Relaxed structures from a DFT study of an O vacancy near the interface of amorphous ZrO2 on amorphous Al2O3

They can include metastable forms and reference structures, such as a clean host or a free molecule. Learned potentials proposed many of the starting structures, and made any amorphous part.

A reaction's end (Al52HO157Zr40, charge +1), relaxed in r2SCAN:
250
Lattice="11 0 0 0 11 0 0 0 23.5601" pbc="T T T"
O 0.69 4.5 0.137
Al 3.259 7.13 0.092
Zr 0.004 6.549 0.163
Zr 4.607 2.233 0.419
Zr 1.093 9.457 0.375
O 9.592 3.083 0.517
O 7.054 7.228 0.524
O 2.296 0.139 0.573
O 3.712 5.404 0.55
Zr 8.113 1.774 0.827
O 10.074 8.281 1.043
Zr 8.011 8.899 1.06
Zr 4.465 9.97 1.058
O 1.644 7.544 1.277
O 4.357 7.767 1.423
O 8.587 10.917 1.414
O 7.428 4.963 1.594
O 0.835 1.932 1.655
O 6.298 9.806 1.769
Zr 5.345 5.781 1.868
O 4.328 1.05 1.991
O 4.988 3.652 1.996
O 10.199 5.853 2.11
Zr 10.994 3.791 2.152
O 0.742 9.81 2.385
O 6.95 1.592 2.594
O 3.319 9.854 2.742
Zr 2.073 0.59 2.756
Zr 10.631 8.058 3.047
O 1.618 4.311 3.053
O 8.487 8.923 3.113
Zr 2.966 7.914 3.275
Zr 8.294 5.337 3.388
O 3.933 6.13 3.369
O 6.641 6.689 3.378
Zr 7.428 10.761 3.465
Zr 5.182 2.367 3.576
O 9.495 3.597 3.574
O 1.233 7.067 3.919
O 3.288 1.6 4.103
O 9.082 0.747 4.171
O 6.948 3.914 4.209
O 9.388 6.955 4.393
O 6.027 9.546 4.447
O 0.976 0.759 4.457
Zr 2.668 4.965 4.588
O 4.413 3.89 4.692
Zr 7.45 7.933 4.871
Zr 8.362 2.503 5.018
O 10.885 8.972 4.958
O 6.496 1.434 5.158
O 3.42 8.33 5.22
Zr 10.405 10.849 5.498
O 1.799 3.4 5.649
O 8.435 9.709 5.616
O 7.529 5.975 5.705
Zr 2.349 1.422 5.961
Zr 5.848 4.732 5.966
Zr 10.903 7.149 6.044
O 1.602 5.912 6.137
Zr 4.782 9.465 6.133
O 4.165 0.432 6.267
O 10.03 1.967 6.277
O 10.192 5.174 6.294
O 4.179 5.893 6.409
O 7.698 3.463 6.714
O 6.507 8.315 6.662
O 1.317 10.873 6.755
O 4.856 3.276 7.189
Zr 0.742 4.151 7.22
Zr 5.782 1.448 7.405
O 1.113 8.101 7.419
Zr 8.494 5.263 7.546
Zr 2.919 6.926 7.568
O 9.383 7.336 7.644
Zr 7.826 9.702 7.57
O 9.934 10.458 7.553
O 7.801 0.817 7.667
O 1.552 2.338 7.918
O 5.833 10.379 7.896
O 6.429 5.325 7.974
O 3.763 8.76 7.979
Zr 9.569 1.632 8.258
O 10.01 3.755 8.437
Zr 0.745 9.879 8.403
O 1.543 5.532 8.54
O 3.986 1.033 8.854
Zr 5.094 4.26 9.02
O 6.186 2.461 9.198
O 4.046 6.139 9.404
O 0 0.735 9.525
O 8.427 9.299 9.494
Zr 4.355 10.093 9.507
O 8.618 5.612 9.583
Zr 2.273 1.819 9.764
O 3.213 3.679 9.757
O 2.201 10.429 9.811
Zr 9.509 7.463 9.917
O 0.103 8.735 10.02
O 8.946 2.188 10.143
O 5.815 8.503 10.147
Zr 2.097 5.364 10.479
O 0.842 3.707 10.634
Zr 9.608 4.079 10.637
O 2.279 7.435 10.566
O 5.906 10.988 10.616
Zr 5.678 1.915 11.093
O 5.598 4.065 11.056
O 10.706 6.056 11.114
Zr 4.48 7.332 11.073
Zr 7.312 9.618 11.183
O 3.757 1.6 11.435
O 3.753 9.231 11.437
Zr 10.187 0.872 11.463
Zr 1.622 9.134 11.486
O 8.468 7.844 11.589
O 1.327 1.425 11.743
O 8.231 0.346 11.949
O 8.228 4.444 12.138
O 3.354 5.798 12.181
O 6.158 6.58 12.224
O 10.211 2.741 12.292
Al 6.511 4.847 12.279
O 10.952 10.12 12.307
Al 0.922 3.165 12.351
Al 2.783 1.202 12.886
Al 10.822 6.364 12.917
O 6.479 2.103 12.952
Al 7.568 7.344 13.113
O 0.753 4.779 13.241
O 6.985 9.092 13.17
O 2.127 10.439 13.397
Al 8.113 1.33 13.533
O 2.264 2.866 13.535
O 9.055 6.294 13.691
O 4.265 0.608 13.817
Al 3.016 6.441 13.764
O 9.813 0.738 13.882
O 6.606 4.612 14.045
Al 8.398 4.554 14.127
O 3.607 8.116 14.075
Al 0.312 10.668 14.068
Al 5.63 1.507 14.406
Al 3.601 9.985 14.416
O 8.643 2.824 14.467
O 7.029 0.443 14.733
Al 1.511 3.961 14.819
O 4.384 5.798 14.751
Al 6.862 9.67 14.841
H 1.148 6.409 14.938
O 6.756 7.304 14.926
O 0.865 1.21 15.074
Al 10.208 2.11 15.101
O 1.96 5.896 15.249
Al 4.937 7.53 15.219
Al 5.447 4.554 15.345
O 5.175 9.449 15.434
O 10.819 9.654 15.428
O 10.841 3.821 15.503
O 5.232 2.773 15.589
O 8.229 9.153 15.834
O 3.064 10.764 15.942
O 8.43 5.196 15.979
Al 8.202 7.282 16.084
Al 2.196 1.312 16.222
O 2.419 3.2 16.163
O 9.989 7.065 16.395
O 9.641 1.214 16.519
Al 10.243 5.176 16.629
Al 9.307 10.412 16.552
Al 0.037 8.463 16.716
O 4.244 7.322 16.867
O 5.854 4.879 17.078
Al 2.353 6.31 17.122
Al 4.317 10.291 17.196
Al 5.509 2.367 17.361
O 1.615 7.937 17.372
O 5.297 0.696 17.48
O 7.247 2.837 17.539
Al 7.642 4.647 17.513
O 0.763 5.504 17.506
O 7.331 7.136 17.666
Al 8.506 1.643 17.764
O 10.318 9.685 17.84
O 8 10.969 17.804
O 2.478 1.537 17.924
Al 2.533 3.372 17.973
Al 5.585 7.591 18.011
O 9.597 4.378 18.124
O 3.213 5.147 18.127
O 5.509 9.312 18.183
O 2.949 10.08 18.399
O 4.412 3.13 18.6
Al 4.933 4.934 18.678
Al 2.104 8.683 18.916
Al 6.854 10.228 18.882
O 1.144 3.536 19.119
Al 0.143 5.043 19.206
O 7.597 5.095 19.249
O 9.111 2.053 19.336
O 5.298 6.561 19.373
Al 10.657 10.38 19.438
Al 2.651 0.509 19.458
Al 7.985 6.947 19.453
O 9.72 6.844 19.645
O 0.821 0.641 19.728
O 7.629 8.83 19.684
Al 8.8 3.831 19.793
O 0.654 8.994 19.87
O 1.117 6.244 20.145
O 3.039 7.914 20.161
O 6.662 0.418 20.264
Al 0.945 2.313 20.389
O 2.705 2.002 20.472
O 5.323 4.416 20.472
Al 3.942 3.201 20.606
Al 10.982 7.54 20.603
O 9.41 10.78 20.583
Al 8.224 1.268 20.724
O 10.252 4.231 20.738
O 3.71 10.629 20.763
Al 2.676 6.305 21.01
O 7.814 3.038 21.069
Al 5.69 6.073 21.202
O 7.246 6.941 21.178
O 2.951 4.521 21.347
Al 5.244 0.271 21.448
Al 7.219 8.683 21.396
Al 3.935 8.871 21.395
O 5.035 2.208 21.607
O 5.634 9.355 21.688
Al 6.352 3.449 21.863
O 4.294 6.946 21.945
O 0.403 2.396 22.097
O 0.027 8.051 22.303
Al 9.48 10.615 22.337
O 8.408 0.993 22.497
Al 10.308 3.842 22.555
O 6.341 5.06 22.614
O 8.363 9.271 22.596
O 1.918 6.346 22.657
O 9.377 5.489 22.939
O 3.079 8.916 23.045
Al 2.455 4.539 23.119
O 0.025 10.948 23.071
O 5.074 0.331 23.228
O 2.727 2.765 23.43
Al 1.235 1.519 23.484
O 6.554 2.689 23.515
Al 7.716 5.692 23.526

A reaction's end (Al52HO157Zr40, charge +1), relaxed in r2SCAN:
250
Lattice="11 0 0 0 11 0 0 0 23.5601" pbc="T T T"
O 0.718 4.498 0.112
Zr 0.025 6.53 0.184
Zr 1.128 9.459 0.306
Zr 4.623 2.222 0.427
O 2.327 0.131 0.504
O 9.608 3.074 0.516
O 3.838 5.356 0.508
O 6.968 7.183 0.513
Zr 8.111 1.768 0.803
O 9.904 8.169 1.002
Zr 7.935 8.867 1.036
Zr 4.432 9.983 1.045
O 1.397 7.622 1.441
O 4.325 7.728 1.44
O 8.534 10.897 1.38
O 0.849 1.914 1.62
O 7.455 4.943 1.578
O 6.24 9.779 1.783
Zr 5.407 5.728 1.899
O 4.301 1.016 1.99
O 5.003 3.618 2.032
Zr 10.995 3.765 2.144
O 10.203 5.753 2.087
O 0.603 9.94 2.259
O 6.928 1.581 2.558
Zr 2.034 0.584 2.737
O 3.205 9.803 2.684
Zr 10.644 8.162 2.924
O 1.663 4.279 2.997
O 8.476 8.946 3.088
Zr 2.982 7.854 3.249
Zr 8.36 5.343 3.365
O 3.961 6.08 3.383
O 6.686 6.684 3.358
Zr 7.424 10.763 3.431
Zr 5.186 2.311 3.597
O 9.539 3.594 3.616
O 1.207 7.048 3.935
O 3.273 1.585 4.102
O 9.065 0.74 4.173
O 6.986 3.926 4.199
O 9.453 6.979 4.327
O 6.036 9.579 4.444
O 0.966 0.746 4.451
Zr 2.721 4.838 4.551
O 4.458 3.837 4.74
O 10.951 9.043 4.84
Zr 7.489 7.938 4.852
Zr 8.359 2.504 5.032
O 6.494 1.455 5.147
O 3.422 8.32 5.166
Zr 10.38 10.846 5.506
O 1.738 3.355 5.626
O 8.469 9.659 5.637
O 7.595 5.997 5.688
Zr 0.158 7.158 5.766
Zr 2.335 1.393 5.962
Zr 5.926 4.725 5.971
O 1.749 5.855 6.093
Zr 4.784 9.435 6.12
O 4.171 0.411 6.281
O 10.047 1.95 6.277
O 10.283 5.43 6.464
O 4.289 5.892 6.483
O 6.459 8.286 6.602
O 7.804 3.541 6.705
O 1.313 10.845 6.759
O 4.967 3.256 7.195
Zr 0.777 4.152 7.251
O 1.063 8.026 7.38
Zr 5.771 1.371 7.458
O 7.787 0.797 7.615
Zr 8.525 5.362 7.573
Zr 2.959 6.858 7.591
Zr 7.843 9.57 7.599
O 9.937 10.44 7.563
O 8.902 7.6 7.847
O 1.624 2.345 7.925
O 5.835 10.299 7.938
O 6.486 5.338 7.987
O 3.721 8.717 7.972
Zr 9.535 1.611 8.236
O 10.049 3.748 8.419
Zr 0.738 9.825 8.395
O 1.682 5.438 8.544
O 3.991 0.966 8.883
Zr 5.189 4.236 9.012
O 6.182 2.405 9.247
O 0.013 0.762 9.51
O 4.122 6.107 9.492
Zr 4.326 10.021 9.52
O 8.69 5.641 9.605
O 8.402 9.563 9.618
O 3.331 3.561 9.743
Zr 2.247 1.697 9.771
O 2.176 10.405 9.796
Zr 9.312 7.63 9.912
O 0.03 8.722 10.01
O 8.926 2.217 10.111
O 5.8 8.499 10.192
Zr 2.346 5.2 10.499
Zr 9.606 4.053 10.618
O 2.088 7.274 10.575
O 0.849 3.809 10.67
O 5.756 10.986 10.736
H 0.471 6.687 10.869
Zr 5.57 1.937 11.14
O 5.643 4.095 11.068
O 10.618 6.275 11.174
Zr 4.522 7.301 11.174
Zr 7.243 9.727 11.268
O 3.652 9.118 11.415
Zr 10.161 0.873 11.454
O 3.656 1.606 11.478
O 8.342 7.922 11.619
Zr 1.536 9.02 11.559
O 1.252 1.464 11.773
O 8.175 0.444 11.971
O 8.279 4.517 12.143
O 10.166 2.759 12.252
Al 6.556 4.86 12.304
O 3.338 5.805 12.269
O 6.16 6.593 12.274
O 10.905 10.123 12.286
Al 0.856 3.239 12.389
Al 2.687 1.246 12.943
O 6.412 2.144 12.973
Al 10.836 6.492 13.066
O 0.625 4.853 13.246
Al 7.537 7.408 13.176
O 6.928 9.156 13.233
O 2.089 10.427 13.376
O 2.207 2.956 13.535
Al 8.085 1.393 13.552
O 9.055 6.388 13.734
O 4.181 0.665 13.876
O 9.796 0.762 13.866
Al 2.962 6.437 13.896
O 6.656 4.638 14.057
Al 8.441 4.605 14.15
O 3.583 8.142 14.102
Al 0.285 10.674 14.053
Al 5.577 1.544 14.44
Al 3.548 9.995 14.433
O 8.661 2.863 14.459
O 4.47 5.868 14.73
O 7.005 0.512 14.757
Al 1.512 4.07 14.869
O 6.772 7.338 14.947
Al 6.846 9.747 14.897
O 0.873 1.199 15.028
Al 10.223 2.129 15.092
Al 4.949 7.571 15.225
Al 5.48 4.612 15.348
O 2.017 5.781 15.28
O 5.158 9.502 15.446
O 10.802 9.661 15.414
O 10.83 3.828 15.521
O 5.224 2.844 15.588
O 8.224 9.191 15.85
O 8.433 5.215 15.988
O 2.994 10.717 15.967
Al 8.218 7.308 16.086
Al 2.169 1.292 16.232
O 2.376 3.148 16.175
O 9.992 7.081 16.393
O 9.659 1.227 16.509
Al 10.237 5.186 16.633
Al 9.334 10.424 16.553
Al 0.064 8.458 16.687
O 4.32 7.382 16.872
Al 2.257 6.237 17.022
O 5.87 4.899 17.094
Al 4.322 10.274 17.175
Al 5.498 2.394 17.345
O 1.631 7.912 17.343
O 5.254 0.726 17.376
Al 7.651 4.661 17.534
O 7.243 2.844 17.561
O 0.706 5.509 17.564
O 7.373 7.145 17.681
Al 8.526 1.666 17.754
O 10.348 9.686 17.828
O 8.023 10.991 17.804
O 2.443 1.508 17.941
Al 2.514 3.352 17.966
Al 5.63 7.617 18.011
O 9.56 4.359 18.117
O 3.179 5.157 18.089
O 5.552 9.347 18.195
O 2.983 10.052 18.42
O 4.378 3.135 18.581
Al 4.884 4.96 18.639
Al 2.129 8.642 18.885
Al 6.909 10.223 18.886
O 1.135 3.535 19.132
Al 0.127 5.049 19.243
O 9.149 2.038 19.332
O 7.61 5.112 19.282
O 5.309 6.568 19.358
Al 8.034 6.946 19.449
Al 10.672 10.355 19.436
Al 2.651 0.491 19.458
O 9.764 6.822 19.656
O 7.686 8.831 19.674
O 0.828 0.612 19.756
Al 8.796 3.816 19.785
O 0.677 8.968 19.852
O 1.114 6.208 20.234
O 3.036 7.897 20.177
O 6.678 0.412 20.256
Al 0.946 2.295 20.379
O 5.312 4.404 20.432
O 2.705 1.993 20.474
Al 3.937 3.199 20.586
Al 0.009 7.54 20.624
O 9.42 10.754 20.583
Al 8.247 1.253 20.704
O 10.233 4.221 20.744
O 3.714 10.635 20.777
O 7.801 3.003 21.033
Al 2.689 6.294 21.028
Al 5.758 6.045 21.129
O 7.285 6.954 21.165
Al 5.259 0.278 21.44
O 2.961 4.521 21.365
Al 7.232 8.688 21.37
Al 3.955 8.89 21.354
O 5.029 2.201 21.597
O 5.649 9.358 21.657
Al 6.352 3.429 21.83
O 4.376 6.928 21.902
O 0.412 2.392 22.089
O 0.091 8.066 22.327
Al 9.476 10.602 22.339
O 8.424 0.996 22.482
Al 10.323 3.84 22.548
O 6.399 5.039 22.543
O 8.345 9.27 22.594
O 2.016 6.384 22.747
O 9.394 5.492 22.937
O 3.143 8.876 23.043
O 0.032 10.936 23.047
Al 2.495 4.534 23.135
O 5.107 0.326 23.228
O 2.749 2.761 23.439
Al 1.259 1.515 23.452
O 6.555 2.693 23.5
Al 7.725 5.685 23.502
Al 3.513 7.077 23.524

A reaction's end (Al52HO157Zr40, charge +1), relaxed in r2SCAN:
250
Lattice="11 0 0 0 11 0 0 0 23.5601" pbc="T T T"
O 0.679 4.502 0.147
Al 3.246 7.131 0.111
Zr 10.992 6.55 0.175
Zr 4.609 2.241 0.426
Zr 1.086 9.465 0.389
O 9.58 3.088 0.536
O 7.041 7.232 0.509
O 2.294 0.144 0.574
O 3.701 5.409 0.566
Zr 8.109 1.766 0.82
O 10.067 8.286 1.048
Zr 8.004 8.9 1.07
Zr 4.468 9.975 1.066
O 1.626 7.548 1.291
O 4.354 7.771 1.433
O 8.588 10.91 1.393
O 7.422 4.975 1.59
O 0.832 1.933 1.661
O 6.295 9.807 1.785
Zr 5.351 5.79 1.869
O 4.326 1.054 1.99
O 4.995 3.654 1.994
O 10.194 5.854 2.111
Zr 10.997 3.79 2.161
O 0.738 9.828 2.387
O 6.953 1.587 2.58
O 3.315 9.858 2.742
Zr 2.085 0.6 2.76
O 1.628 4.318 3.045
Zr 10.641 8.063 3.045
O 8.493 8.93 3.116
Zr 2.984 7.922 3.299
Zr 8.296 5.342 3.388
O 3.95 6.137 3.381
O 6.65 6.705 3.369
Zr 7.435 10.768 3.483
Zr 5.203 2.369 3.578
O 9.503 3.609 3.582
O 1.247 7.07 3.931
O 3.328 1.575 4.119
O 9.106 0.754 4.151
O 6.951 3.905 4.199
O 0.992 0.783 4.449
O 9.403 6.962 4.388
O 6.038 9.552 4.462
Zr 2.678 4.965 4.585
O 4.419 3.887 4.692
Zr 7.467 7.938 4.87
O 10.905 8.978 4.948
Zr 8.382 2.5 5.012
O 6.526 1.413 5.139
O 3.445 8.354 5.229
Zr 10.433 10.857 5.486
O 1.81 3.397 5.634
O 8.455 9.728 5.6
O 7.549 5.965 5.673
Zr 2.38 1.429 5.967
Zr 5.856 4.739 5.959
Zr 10.94 7.151 6.028
O 1.636 5.913 6.141
Zr 4.806 9.476 6.164
O 4.188 0.447 6.336
O 10.056 1.963 6.265
O 10.231 5.174 6.279
O 4.202 5.904 6.412
O 7.715 3.457 6.702
O 6.536 8.323 6.667
O 1.357 10.865 6.726
O 4.884 3.273 7.188
Zr 0.779 4.146 7.219
Zr 5.825 1.459 7.44
O 1.137 8.104 7.416
Zr 8.523 5.248 7.511
O 9.985 10.466 7.544
Zr 2.939 6.932 7.589
O 9.401 7.34 7.598
Zr 7.864 9.714 7.555
O 7.843 0.823 7.666
O 1.627 2.33 7.916
O 6.456 5.334 7.948
O 5.875 10.384 7.931
O 3.791 8.772 7.992
Zr 9.621 1.623 8.251
O 10.051 3.744 8.41
Zr 0.814 9.903 8.403
O 1.581 5.518 8.534
O 4.114 1.076 8.981
Zr 5.124 4.277 9.008
O 6.269 2.498 9.198
O 4.093 6.136 9.386
O 0.066 0.747 9.521
O 8.657 5.603 9.533
O 8.486 9.304 9.456
Zr 4.397 10.089 9.55
Zr 2.29 1.837 9.807
O 3.249 3.687 9.765
Zr 9.579 7.452 9.835
O 2.267 10.453 9.813
O 0.148 8.75 9.993
O 9.023 2.194 10.135
O 5.847 8.518 10.151
Zr 2.112 5.376 10.486
O 2.319 7.441 10.471
O 0.884 3.686 10.613
Zr 9.646 4.1 10.613
O 5.912 10.965 10.72
Zr 5.627 1.918 11.045
O 5.594 4.087 11.046
O 10.774 6.038 11.029
Zr 4.52 7.307 11.06
Zr 7.394 9.614 11.143
Zr 10.222 0.926 11.465
O 3.726 1.632 11.498
O 8.533 7.779 11.482
Zr 1.618 9.086 11.497
O 3.769 9.171 11.514
O 1.319 1.468 11.778
O 8.263 0.375 11.906
O 8.243 4.451 12.089
Al 6.534 4.856 12.248
O 3.373 5.848 12.188
O 6.22 6.6 12.205
O 10.24 2.821 12.32
O 10.96 10.144 12.264
Al 0.948 3.237 12.368
Al 10.904 6.438 12.841
Al 2.744 1.243 12.939
O 6.446 2.091 12.907
Al 7.71 7.302 13.044
O 7.269 9.065 13.113
O 0.894 4.906 13.166
O 2.108 10.471 13.399
Al 8.089 1.33 13.487
O 2.236 2.898 13.588
O 9.173 6.255 13.627
O 9.813 0.749 13.845
Al 2.913 6.24 13.838
O 4.183 0.679 13.915
O 6.656 4.611 14.005
H 1.956 8.139 14.049
Al 0.291 10.663 14.038
Al 8.449 4.541 14.077
O 2.949 8.099 14.177
Al 5.609 1.537 14.384
O 8.623 2.805 14.44
Al 3.559 10.008 14.416
O 4.515 5.909 14.613
O 6.991 0.431 14.679
Al 6.902 9.658 14.71
Al 1.543 3.982 14.9
O 6.907 7.255 14.872
O 5.155 9.233 14.855
O 0.858 1.151 15.096
Al 10.203 2.099 15.066
Al 5.14 7.463 15.213
Al 5.494 4.597 15.295
O 2.092 5.659 15.316
O 10.825 3.815 15.435
O 10.802 9.623 15.383
O 5.235 2.835 15.541
O 8.182 9.187 15.85
O 8.434 5.181 15.952
O 3.083 10.669 16.01
Al 8.233 7.313 16.099
O 2.379 3.084 16.223
Al 2.173 1.245 16.264
O 9.989 7.07 16.381
O 9.616 1.211 16.49
Al 9.294 10.413 16.549
Al 10.21 5.156 16.583
Al 0.057 8.451 16.678
O 4.45 7.395 16.803
Al 2.203 6.184 17.029
O 5.848 4.87 17.056
Al 5.49 2.441 17.319
O 1.626 7.878 17.344
O 5.252 0.768 17.4
Al 4.186 10.421 17.414
O 7.236 2.834 17.529
Al 7.647 4.634 17.496
O 0.668 5.466 17.526
O 7.36 7.157 17.67
Al 8.503 1.651 17.753
O 10.343 9.691 17.807
O 8.009 10.973 17.825
O 2.485 1.449 17.982
Al 2.536 3.313 18.001
Al 5.641 7.668 18.03
O 9.544 4.334 18.093
O 3.176 5.168 18.093
O 5.49 9.405 18.172
O 2.848 10.046 18.512
O 4.378 3.151 18.589
Al 4.891 4.985 18.646
Al 2.05 8.588 18.924
Al 6.88 10.232 18.908
O 1.126 3.519 19.11
Al 0.105 5.025 19.21
O 7.572 5.085 19.238
O 9.105 2.035 19.334
O 5.306 6.601 19.362
Al 10.63 10.359 19.434
Al 7.966 6.91 19.462
Al 2.57 0.488 19.568
O 9.698 6.787 19.654
O 7.585 8.799 19.685
O 0.76 0.638 19.794
Al 8.772 3.811 19.776
O 0.599 8.951 19.858
O 1.095 6.225 20.15
O 3.009 7.9 20.192
O 6.643 0.416 20.27
Al 0.89 2.337 20.412
O 2.658 2.018 20.507
O 5.283 4.438 20.453
Al 3.915 3.212 20.609
Al 10.944 7.507 20.617
O 9.365 10.739 20.569
Al 8.212 1.26 20.719
O 10.238 4.183 20.728
O 3.686 10.635 20.809
O 7.778 3.027 21.042
Al 2.649 6.297 21.029
Al 5.67 6.074 21.201
O 7.24 6.922 21.192
O 2.926 4.521 21.366
Al 7.199 8.663 21.412
Al 3.916 8.86 21.416
Al 5.233 0.271 21.462
O 5.012 2.214 21.6
O 5.617 9.349 21.684
Al 6.332 3.447 21.853
O 4.283 6.945 21.957
O 0.384 2.401 22.128
O 10.994 8.034 22.304
Al 9.471 10.602 22.33
O 8.424 1.001 22.483
Al 10.292 3.84 22.572
O 6.32 5.052 22.609
O 8.344 9.269 22.599
O 1.905 6.351 22.675
O 9.366 5.481 22.929
Al 2.446 4.541 23.14
O 3.069 8.915 23.062
O 0.023 10.934 23.053
O 5.088 0.335 23.238
O 2.724 2.768 23.445
Al 1.236 1.523 23.493
O 6.553 2.684 23.5
Al 7.701 5.694 23.513
